Relaxed crystal structures

Bi3InO6 (R-3), relaxed in HSE06:
{"group": "R-3", "cell": {"a": 10.361, "c": 10.76}, "sites": [["Bi", "18f", 0.0515, 0.2547, 0.2046], ["In", "3a", 0, 0, 0], ["In", "3b", 0, 0, 0.5], ["O", "18f", 0.0191, 0.1701, 0.8701], ["O", "18f", 0.0597, 0.2017, 0.3931]]}

Bi3InO7 (C2221), relaxed in HSE06:
{"group": "C222_1", "cell": {"a": 7.761, "b": 10.642, "c": 7.658}, "sites": [["Bi", "4a", 0.047, 0, 0], ["Bi", "8c", 0.2309, 0.2647, 0.7673], ["In", "4a", 0.5111, 0, 0], ["O", "4b", 0, 0.1502, 0.25], ["O", "4b", 0, 0.5925, 0.25], ["O", "4b", 0, 0.8486, 0.25], ["O", "8c", 0.1977, 0.3537, 0.0389], ["O", "8c", 0.2178, 0.387, 0.4421]]}

BiInO2 (P63/mmc), relaxed in HSE06:
{"group": "P6_3/mmc", "cell": {"a": 3.339, "c": 13.781}, "sites": [["Bi", "2c", "1/3", "2/3", 0.25], ["In", "2a", 0, 0, 0], ["O", "4f", "1/3", "2/3", 0.078]]}
